Relaxed structures from a DFT study of the reaction GaCl(g) → GaCl* (adsorption of a growth species) on H-covered InN(0001)-2×2 with N adatoms

They can include metastable forms and reference structures, such as a clean host or a free molecule. Learned potentials proposed many of the starting structures, and made any amorphous part.

A slab (B3F9H15In48N51), relaxed in r2SCAN+rVV10 with the first 45 atoms held:
126
Lattice="12.2549 0 0 -6.1275 10.6131 0 0 0 27.5" pbc="T T F"
F 3.507 1.156 6
F 9.5 2.459 6
F -0.753 3.46 6
F -2.62 4.693 6
F 3.373 5.997 6
F 5.375 6.998 6
F 3.507 8.231 6
F -2.754 9.535 6
F -0.753 10.536 6
B 4.085 0 6.457
B -2.042 3.538 6.457
B 4.085 7.075 6.457
H 10.213 0 6.987
H 1.021 1.769 6.987
H 7.149 1.769 6.987
H 4.085 3.538 6.987
H 1.021 5.307 6.987
H 7.149 5.307 6.987
H -2.043 7.075 6.987
H -5.106 8.844 6.987
H 1.021 8.844 6.987
N 4.085 0 7.997
N 10.213 0 7.997
N 1.021 1.769 7.997
N 7.149 1.769 7.997
N -2.042 3.538 7.997
N 4.085 3.538 7.997
N 1.021 5.307 7.997
N 7.149 5.307 7.997
N -2.043 7.075 7.997
N 4.085 7.075 7.997
N -5.106 8.844 7.997
N 1.021 8.844 7.997
In 2.042 0 8.685
In 8.17 0 8.685
In -1.021 1.769 8.685
In 5.106 1.769 8.685
In 2.042 3.538 8.685
In 8.17 3.538 8.685
In -1.021 5.307 8.685
In 5.106 5.307 8.685
In -4.085 7.075 8.685
In 2.042 7.075 8.685
In -1.021 8.844 8.685
In 5.106 8.844 8.685
N 8.177 0.013 10.836
N 5.11 1.776 10.834
N 11.222 1.76 10.847
N 8.168 3.523 10.847
N 2.05 3.55 10.836
N -1.017 5.314 10.834
N 5.095 5.298 10.847
N -4.078 7.088 10.836
N 2.041 7.06 10.847
N -1.033 8.835 10.847
N 5.11 8.852 10.834
N -4.087 10.598 10.847
In 4.093 0.013 11.547
In 1.021 1.768 11.506
In -2.035 3.551 11.547
In 7.148 5.305 11.506
In 4.093 7.089 11.547
In 1.021 8.843 11.506
In 7.131 1.769 11.573
In 4.094 3.523 11.573
In 1.003 5.306 11.574
In -2.034 7.06 11.574
In 7.131 8.844 11.574
In 4.094 10.598 11.574
N 1.023 1.771 13.63
N 7.15 5.309 13.63
N 1.023 8.847 13.63
N 4.105 0.035 13.718
N 7.112 1.768 13.736
N 4.103 3.506 13.736
N -2.022 3.573 13.718
N 0.985 5.306 13.736
N -2.025 7.044 13.736
N 4.105 7.11 13.718
N 7.112 8.844 13.736
N 4.103 10.581 13.736
In 2.035 0.02 14.354
In -1 1.773 14.354
In 2.032 3.519 14.364
In 8.163 3.558 14.354
In 5.127 5.31 14.354
In 2.035 7.095 14.354
In 8.159 7.057 14.364
In -1 8.848 14.354
In 2.032 10.594 14.364
In 5.105 1.767 14.567
In -1.022 5.305 14.569
In 5.105 8.843 14.568
N 2.017 0.05 16.471
N -0.965 1.772 16.471
N 2.015 3.49 16.479
N 8.144 3.588 16.471
N 5.162 5.309 16.471
N 8.142 7.027 16.479
N 2.017 7.125 16.471
N -0.965 8.847 16.471
N 2.015 10.565 16.479
N 5.108 1.771 16.901
N -1.02 5.309 16.901
N 5.107 8.846 16.901
In 10.132 0.146 17.3
In 1.021 1.768 17.301
In 7.315 1.772 17.3
In 10.131 3.397 17.301
In 4.005 3.683 17.3
In 1.188 5.31 17.3
In 7.148 5.306 17.301
In 4.004 6.935 17.301
In -2.123 7.221 17.3
In -4.939 8.847 17.3
In 1.021 8.843 17.301
In -2.123 10.473 17.301
N 9.194 1.773 18.55
N 3.066 5.311 18.55
N -3.061 8.848 18.55
H 1.017 1.761 19.06
H 7.144 5.299 19.059
H 1.017 8.837 19.059
H 9.195 1.774 19.569
H 3.067 5.312 19.569
H -3.06 8.849 19.569

A slab (B3ClF9GaH15In48N51), relaxed in r2SCAN+rVV10 with the first 45 atoms held:
128
Lattice="12.2549 0 0 -6.1275 10.6131 0 0 0 27.5" pbc="T T F"
F 3.507 1.156 6
F 9.5 2.459 6
F -0.753 3.46 6
F -2.62 4.693 6
F 3.373 5.997 6
F 5.375 6.998 6
F 3.507 8.231 6
F -2.754 9.535 6
F -0.753 10.536 6
B 4.085 0 6.457
B -2.042 3.538 6.457
B 4.085 7.075 6.457
H 10.213 0 6.987
H 1.021 1.769 6.987
H 7.149 1.769 6.987
H 4.085 3.538 6.987
H 1.021 5.307 6.987
H 7.149 5.307 6.987
H -2.043 7.075 6.987
H -5.106 8.844 6.987
H 1.021 8.844 6.987
N 4.085 0 7.997
N 10.213 0 7.997
N 1.021 1.769 7.997
N 7.149 1.769 7.997
N -2.042 3.538 7.997
N 4.085 3.538 7.997
N 1.021 5.307 7.997
N 7.149 5.307 7.997
N -2.043 7.075 7.997
N 4.085 7.075 7.997
N -5.106 8.844 7.997
N 1.021 8.844 7.997
In 2.042 0 8.685
In 8.17 0 8.685
In -1.021 1.769 8.685
In 5.106 1.769 8.685
In 2.042 3.538 8.685
In 8.17 3.538 8.685
In -1.021 5.307 8.685
In 5.106 5.307 8.685
In -4.085 7.075 8.685
In 2.042 7.075 8.685
In -1.021 8.844 8.685
In 5.106 8.844 8.685
N 8.178 0.003 10.839
N 5.106 1.778 10.835
N 11.233 1.756 10.847
N 8.166 3.516 10.84
N 2.046 3.556 10.836
N -1.013 5.314 10.838
N -4.08 7.095 10.83
N 2.037 7.055 10.846
N -1.021 8.84 10.847
N 5.106 8.851 10.835
N 5.088 5.298 10.852
N -4.086 10.608 10.85
In 4.095 0.011 11.547
In 1.028 1.78 11.526
In -2.035 3.544 11.53
In 7.151 5.305 11.483
In 1.028 8.831 11.526
In 7.129 1.76 11.564
In 4.083 3.519 11.577
In 1.007 5.307 11.594
In -2.034 7.068 11.557
In 4.083 7.092 11.551
In 7.129 8.853 11.565
In 4.096 10.601 11.574
N 7.166 5.309 13.603
N 4.111 0.026 13.719
N 1.041 1.802 13.657
N 7.109 1.75 13.724
N 4.091 3.501 13.743
N -2.033 3.551 13.693
N -2.036 7.065 13.711
N 4.092 7.116 13.726
N 1.041 8.816 13.658
N 7.109 8.862 13.725
N 4.109 10.59 13.737
N 0.978 5.306 13.763
In 8.155 3.546 14.328
In 5.138 5.311 14.3
In 8.151 7.069 14.337
In 2.041 0.03 14.354
In -0.99 1.777 14.36
In 2.038 3.544 14.442
In 2.041 7.071 14.433
In -0.99 8.844 14.36
In 2.038 10.585 14.363
In -1.067 5.305 14.513
In 5.108 1.761 14.557
In 5.108 8.849 14.559
N 8.118 3.558 16.44
N 5.199 5.31 16.399
N 8.116 7.057 16.449
N 2.035 0.076 16.47
N -0.936 1.784 16.482
N -0.936 8.835 16.482
N 2.033 10.539 16.478
N 2.043 3.579 16.588
N 2.044 7.037 16.581
N -1.167 5.308 16.774
N 5.117 1.762 16.888
N 5.116 8.855 16.889
In 10.148 0.15 17.3
In 7.313 1.745 17.29
In 1.052 1.792 17.328
In 10.097 3.384 17.271
In 4.087 3.702 17.279
In 7.172 5.306 17.257
In 4.085 6.916 17.283
In -2.157 7.234 17.27
In 1.051 8.82 17.329
In -4.942 8.874 17.29
In -2.108 10.468 17.301
In 0.926 5.31 17.358
N 9.187 1.77 18.535
N -3.068 8.852 18.535
N 3.823 5.312 18.919
H 7.167 5.299 19.016
H 1.06 1.747 19.085
H 1.06 8.853 19.086
H 9.193 1.782 19.554
H 4.591 5.31 19.593
H -3.062 8.841 19.554
Ga 2.079 5.302 19.68
Cl 2.114 5.268 21.835

A slab (B3ClF9GaH15In48N51), relaxed in r2SCAN+rVV10 with the first 45 atoms held:
128
Lattice="12.2549 0 0 -6.1275 10.6131 0 0 0 27.5" pbc="T T F"
F 3.507 1.156 6
F 9.5 2.459 6
F -0.753 3.46 6
F -2.62 4.693 6
F 3.373 5.997 6
F 5.375 6.998 6
F 3.507 8.231 6
F -2.754 9.535 6
F -0.753 10.536 6
B 4.085 0 6.457
B -2.042 3.538 6.457
B 4.085 7.075 6.457
H 10.213 0 6.987
H 1.021 1.769 6.987
H 7.149 1.769 6.987
H 4.085 3.538 6.987
H 1.021 5.307 6.987
H 7.149 5.307 6.987
H -2.043 7.075 6.987
H -5.106 8.844 6.987
H 1.021 8.844 6.987
N 4.085 0 7.997
N 10.213 0 7.997
N 1.021 1.769 7.997
N 7.149 1.769 7.997
N -2.042 3.538 7.997
N 4.085 3.538 7.997
N 1.021 5.307 7.997
N 7.149 5.307 7.997
N -2.043 7.075 7.997
N 4.085 7.075 7.997
N -5.106 8.844 7.997
N 1.021 8.844 7.997
In 2.042 0 8.685
In 8.17 0 8.685
In -1.021 1.769 8.685
In 5.106 1.769 8.685
In 2.042 3.538 8.685
In 8.17 3.538 8.685
In -1.021 5.307 8.685
In 5.106 5.307 8.685
In -4.085 7.075 8.685
In 2.042 7.075 8.685
In -1.021 8.844 8.685
In 5.106 8.844 8.685
N 8.185 0.015 10.83
N 5.108 1.78 10.838
N 8.167 3.535 10.847
N 2.057 3.55 10.835
N -1.014 5.311 10.835
N 5.091 5.292 10.846
N -4.086 7.084 10.839
N -1.038 8.83 10.84
N 5.111 8.848 10.835
N -4.096 10.606 10.847
N 11.231 1.766 10.85
N 2.044 7.055 10.852
In 4.086 0.01 11.53
In 1.028 1.78 11.526
In -2.038 3.552 11.547
In 7.134 5.306 11.526
In 1.019 8.846 11.483
In 7.138 1.773 11.557
In 4.092 3.526 11.594
In 1.006 5.296 11.577
In -2.04 7.054 11.565
In 4.101 7.082 11.551
In 7.133 8.847 11.574
In 4.102 10.601 11.565
N 1.015 8.861 13.603
N 4.092 0.015 13.693
N 1.04 1.803 13.658
N 7.136 1.77 13.711
N -2.033 3.574 13.719
N 0.986 5.293 13.743
N 7.115 5.31 13.658
N -2.039 7.032 13.725
N 4.116 7.102 13.726
N 7.116 8.854 13.736
N 4.12 10.588 13.725
N 4.106 3.5 13.763
In 2.03 7.105 14.299
In -1.007 8.835 14.328
In 2.046 10.594 14.337
In 2.034 0.031 14.359
In -0.994 1.783 14.354
In 2.05 3.537 14.442
In 8.154 3.564 14.36
In 5.103 5.304 14.433
In 8.148 7.057 14.363
In 5.128 1.729 14.513
In -1.029 5.305 14.559
In 5.109 8.848 14.559
N 1.999 7.158 16.399
N -0.978 8.81 16.44
N 2.054 10.557 16.449
N 2.013 0.082 16.481
N -0.951 1.801 16.471
N 8.119 3.607 16.482
N 8.11 7.03 16.479
N 2.078 3.559 16.588
N 5.072 5.289 16.58
N 5.18 1.644 16.774
N -1.033 5.312 16.888
N 5.11 8.859 16.888
In 10.156 0.158 17.291
In 7.343 1.749 17.27
In 1.026 1.807 17.329
In 10.12 3.409 17.3
In 7.112 5.321 17.329
In 1.163 5.39 17.28
In 3.947 6.997 17.282
In -2.146 7.206 17.29
In -4.944 8.864 17.299
In 1.009 8.864 17.258
In -2.117 10.437 17.271
In 4.135 3.457 17.358
N 9.2 1.769 18.535
N -3.06 8.841 18.535
N 2.689 5.967 18.92
H 1.004 8.857 19.016
H 0.985 1.791 19.085
H 7.135 5.344 19.086
H 9.188 1.768 19.554
H 2.306 6.633 19.593
H -3.053 8.853 19.554
Ga 3.563 4.459 19.68
Cl 3.55 4.49 21.836

A slab (B3ClF9GaH15In48N51), relaxed in r2SCAN+rVV10 with the first 45 atoms held:
128
Lattice="12.2549 0 0 -6.1275 10.6131 0 0 0 27.5" pbc="T T F"
F 3.507 1.156 6
F 9.5 2.459 6
F -0.753 3.46 6
F -2.62 4.693 6
F 3.373 5.997 6
F 5.375 6.998 6
F 3.507 8.231 6
F -2.754 9.535 6
F -0.753 10.536 6
B 4.085 0 6.457
B -2.042 3.538 6.457
B 4.085 7.075 6.457
H 10.213 0 6.987
H 1.021 1.769 6.987
H 7.149 1.769 6.987
H 4.085 3.538 6.987
H 1.021 5.307 6.987
H 7.149 5.307 6.987
H -2.043 7.075 6.987
H -5.106 8.844 6.987
H 1.021 8.844 6.987
N 4.085 0 7.997
N 10.213 0 7.997
N 1.021 1.769 7.997
N 7.149 1.769 7.997
N -2.042 3.538 7.997
N 4.085 3.538 7.997
N 1.021 5.307 7.997
N 7.149 5.307 7.997
N -2.043 7.075 7.997
N 4.085 7.075 7.997
N -5.106 8.844 7.997
N 1.021 8.844 7.997
In 2.042 0 8.685
In 8.17 0 8.685
In -1.021 1.769 8.685
In 5.106 1.769 8.685
In 2.042 3.538 8.685
In 8.17 3.538 8.685
In -1.021 5.307 8.685
In 5.106 5.307 8.685
In -4.085 7.075 8.685
In 2.042 7.075 8.685
In -1.021 8.844 8.685
In 5.106 8.844 8.685
N 8.18 0 10.837
N 5.105 1.773 10.836
N 11.235 1.752 10.845
N 2.041 3.557 10.844
N -1.006 5.314 10.846
N -4.083 7.09 10.84
N -1.019 8.845 10.845
N 5.105 8.856 10.836
N -4.085 10.612 10.848
N 8.162 3.522 10.852
N 5.098 5.299 10.866
N 2.032 7.055 10.855
In 4.091 0.008 11.549
In 1.025 1.774 11.523
In -2.03 3.537 11.512
In 7.155 5.306 11.515
In -2.029 7.075 11.539
In 4.082 7.099 11.535
In 1.025 8.838 11.523
In 7.129 1.752 11.552
In 4.082 3.514 11.562
In 1.011 5.306 11.609
In 7.129 8.861 11.552
In 4.092 10.605 11.576
N 4.107 0.019 13.726
N 7.109 1.731 13.719
N 1.034 1.788 13.665
N -2.025 3.538 13.685
N 4.091 3.483 13.743
N 7.168 5.309 13.68
N -2.027 7.077 13.703
N 4.093 7.133 13.727
N 1.034 8.831 13.665
N 7.109 8.881 13.718
N 4.104 10.597 13.744
N 0.982 5.306 13.824
In 5.09 5.31 14.249
In 8.176 3.493 14.286
In -4.082 7.123 14.297
In 2.047 0.031 14.372
In -0.99 1.77 14.377
In 2.046 3.508 14.411
In 2.048 7.106 14.4
In -0.99 8.85 14.377
In 2.043 10.584 14.383
In -1.106 5.305 14.482
In 5.117 1.742 14.554
In 5.117 8.869 14.554
N 8.146 3.505 16.449
N 5.135 5.307 16.398
N 2.035 0.076 16.498
N -0.945 1.781 16.506
N 8.145 7.107 16.458
N -0.946 8.833 16.507
N 2.034 10.536 16.508
N 2.052 3.546 16.616
N 2.054 7.068 16.606
N -1.18 5.309 16.83
In 7.186 5.305 16.802
N 5.13 1.746 16.907
N 5.128 8.87 16.908
In 0.945 5.309 16.989
In 4.09 6.975 17.25
In 10.145 0.146 17.331
In 7.302 1.718 17.346
In 10.119 3.374 17.331
In 4.09 3.641 17.252
In -2.137 7.243 17.338
In -4.954 8.899 17.345
In -2.11 10.471 17.325
In 1.028 1.763 17.369
In 1.027 8.846 17.369
N 9.177 1.776 18.583
N -3.079 8.848 18.583
N 3.954 5.314 18.943
H 1.034 1.767 19.126
H 1.035 8.831 19.126
H 6.891 5.319 19.27
H 9.189 1.771 19.603
H 3.149 5.311 19.575
H -3.069 8.855 19.603
Ga 5.482 5.29 19.943
Cl 5.466 5.25 22.071

A slab (B3ClF9GaH15In48N51), relaxed in r2SCAN+rVV10 with the first 45 atoms held:
128
Lattice="12.2549 0 0 -6.1275 10.6131 0 0 0 27.5" pbc="T T F"
F 3.507 1.156 6
F 9.5 2.459 6
F -0.753 3.46 6
F -2.62 4.693 6
F 3.373 5.997 6
F 5.375 6.998 6
F 3.507 8.231 6
F -2.754 9.535 6
F -0.753 10.536 6
B 4.085 0 6.457
B -2.042 3.538 6.457
B 4.085 7.075 6.457
H 10.213 0 6.987
H 1.021 1.769 6.987
H 7.149 1.769 6.987
H 4.085 3.538 6.987
H 1.021 5.307 6.987
H 7.149 5.307 6.987
H -2.043 7.075 6.987
H -5.106 8.844 6.987
H 1.021 8.844 6.987
N 4.085 0 7.997
N 10.213 0 7.997
N 1.021 1.769 7.997
N 7.149 1.769 7.997
N -2.042 3.538 7.997
N 4.085 3.538 7.997
N 1.021 5.307 7.997
N 7.149 5.307 7.997
N -2.043 7.075 7.997
N 4.085 7.075 7.997
N -5.106 8.844 7.997
N 1.021 8.844 7.997
In 2.042 0 8.685
In 8.17 0 8.685
In -1.021 1.769 8.685
In 5.106 1.769 8.685
In 2.042 3.538 8.685
In 8.17 3.538 8.685
In -1.021 5.307 8.685
In 5.106 5.307 8.685
In -4.085 7.075 8.685
In 2.042 7.075 8.685
In -1.021 8.844 8.685
In 5.106 8.844 8.685
N 8.171 0.004 10.833
N 5.111 1.779 10.83
N 11.22 1.755 10.842
N 8.159 3.537 10.843
N 2.056 3.551 10.826
N -1.018 5.326 10.848
N 5.099 5.302 10.845
N -4.068 7.086 10.846
N -1.038 8.823 10.847
N 5.111 8.843 10.833
N -4.089 10.598 10.848
N 2.043 7.069 10.851
In 4.099 0.01 11.531
In 1.022 1.776 11.497
In -2.043 3.548 11.519
In 7.143 5.315 11.527
In 1.009 8.842 11.519
In 7.136 1.771 11.56
In 4.097 3.529 11.57
In 1.018 5.304 11.561
In -2.036 7.067 11.618
In 4.095 7.083 11.561
In 7.13 8.839 11.572
In 4.089 10.589 11.559
N 1.021 1.791 13.619
N 4.117 0.037 13.69
N 7.132 1.777 13.708
N 4.109 3.513 13.719
N -2.039 3.553 13.683
N 1.023 5.293 13.72
N 7.138 5.33 13.662
N 4.103 7.099 13.734
N 7.104 8.842 13.736
N 0.991 8.85 13.65
N 4.093 10.564 13.716
N -2.025 7.052 13.825
In 2.046 0.027 14.302
In -1.012 1.755 14.314
In 2.061 3.509 14.391
In 8.156 3.565 14.352
In 5.111 5.296 14.413
In 2.029 7.104 14.357
In 8.127 7.074 14.409
In -1.01 8.898 14.423
In 2.027 10.6 14.355
In 5.121 1.776 14.544
In -0.982 5.242 14.485
In 5.093 8.841 14.573
N 2.022 0.078 16.387
N -1.01 1.752 16.426
N 2.037 3.483 16.517
N 8.138 3.623 16.468
N 5.146 5.294 16.535
N 1.984 7.15 16.466
N 1.992 10.561 16.466
N 8.145 7.09 16.585
N -1.05 8.899 16.611
N 5.143 1.776 16.75
N -0.968 5.214 16.812
N 5.092 8.852 16.885
In -2.034 7.069 16.962
In 0.986 1.759 17.203
In 10.103 0.133 17.294
In 7.287 1.781 17.268
In 10.111 3.367 17.278
In 1.218 5.314 17.306
In 3.982 6.945 17.324
In -4.973 8.95 17.32
In 1.01 8.862 17.34
In 3.938 0.013 17.403
In 7.13 5.31 17.353
In 4.004 3.632 17.457
N 9.171 1.765 18.526
N 3.033 5.384 18.569
N -3.556 9.584 18.896
H 0.844 1.393 18.982
H 7.193 5.309 19.104
H 1.044 8.86 19.092
H 9.159 1.77 19.545
H -3.173 8.826 19.467
Cl 3.828 2.012 19.566
H 3.016 5.379 19.587
Ga 1.844 0.254 20.305

A slab (B3ClF9GaH15In48N51), relaxed in r2SCAN+rVV10 with the first 45 atoms held:
128
Lattice="12.2549 0 0 -6.1275 10.6131 0 0 0 27.5" pbc="T T F"
F 3.507 1.156 6
F 9.5 2.459 6
F -0.753 3.46 6
F -2.62 4.693 6
F 3.373 5.997 6
F 5.375 6.998 6
F 3.507 8.231 6
F -2.754 9.535 6
F -0.753 10.536 6
B 4.085 0 6.457
B -2.042 3.538 6.457
B 4.085 7.075 6.457
H 10.213 0 6.987
H 1.021 1.769 6.987
H 7.149 1.769 6.987
H 4.085 3.538 6.987
H 1.021 5.307 6.987
H 7.149 5.307 6.987
H -2.043 7.075 6.987
H -5.106 8.844 6.987
H 1.021 8.844 6.987
N 4.085 0 7.997
N 10.213 0 7.997
N 1.021 1.769 7.997
N 7.149 1.769 7.997
N -2.042 3.538 7.997
N 4.085 3.538 7.997
N 1.021 5.307 7.997
N 7.149 5.307 7.997
N -2.043 7.075 7.997
N 4.085 7.075 7.997
N -5.106 8.844 7.997
N 1.021 8.844 7.997
In 2.042 0 8.685
In 8.17 0 8.685
In -1.021 1.769 8.685
In 5.106 1.769 8.685
In 2.042 3.538 8.685
In 8.17 3.538 8.685
In -1.021 5.307 8.685
In 5.106 5.307 8.685
In -4.085 7.075 8.685
In 2.042 7.075 8.685
In -1.021 8.844 8.685
In 5.106 8.844 8.685
N 5.1 1.771 10.848
N 11.233 1.759 10.844
N 2.042 3.549 10.84
N 8.174 3.524 10.842
N -1.01 5.319 10.833
N 5.092 5.303 10.836
N -4.076 7.086 10.838
N 2.035 7.063 10.845
N 5.108 8.852 10.83
N -4.074 10.601 10.847
N 2.043 10.611 10.832
N -1.036 8.845 10.857
In 1.028 1.759 11.519
In 7.138 1.764 11.547
In -2.024 3.552 11.533
In 7.141 5.303 11.497
In 4.086 7.09 11.544
In 1.015 8.834 11.528
In 4.088 0.009 11.591
In 4.088 3.537 11.562
In 1.008 5.311 11.588
In -2.028 7.062 11.572
In 7.131 8.852 11.558
In 4.089 10.602 11.56
N 7.135 5.297 13.619
N 1.036 1.742 13.651
N 7.137 1.764 13.702
N 4.094 3.545 13.721
N -2.002 3.573 13.699
N -2.018 7.037 13.736
N 4.096 7.111 13.703
N 1.011 8.825 13.663
N 7.104 8.853 13.708
N 4.085 10.594 13.708
N 4.097 0.03 13.808
N 0.995 5.309 13.751
In -1.003 1.766 14.346
In 8.184 3.556 14.314
In 8.148 7.063 14.311
In 2.027 3.509 14.367
In 5.121 5.34 14.383
In 2.056 7.088 14.413
In -0.999 8.812 14.401
In -4.13 10.599 14.425
In 2.028 10.585 14.362
In 5.139 1.833 14.486
In 5.09 8.852 14.545
In -1.014 5.295 14.573
N 8.184 3.558 16.427
N 8.116 7.017 16.394
N -0.95 1.753 16.458
N 2.009 3.448 16.475
N 5.157 5.331 16.51
N 2.038 7.118 16.535
N 1.988 10.542 16.477
N -1.02 8.816 16.579
N -4.114 10.563 16.613
N 5.163 1.862 16.814
N 5.084 8.873 16.751
N -1.018 5.292 16.886
In 4.09 0.011 16.967
In 7.174 5.28 17.205
In 10.138 0.116 17.268
In 1.009 1.749 17.341
In 7.352 1.769 17.278
In 10.157 3.378 17.295
In 3.985 3.706 17.308
In 1.19 5.285 17.324
In -2.196 7.14 17.323
In 7.215 8.712 17.405
In 1.027 8.825 17.354
In 4.048 6.961 17.457
N 9.212 1.757 18.526
N 3.018 5.245 18.57
N -3.454 8.051 18.898
H 7.559 5.34 18.984
H 0.983 1.773 19.092
H 0.985 8.872 19.105
H 9.215 1.744 19.545
H -2.99 8.759 19.472
H 3.031 5.234 19.588
Cl 5.54 7.618 19.568
Ga 8.052 6.775 20.306
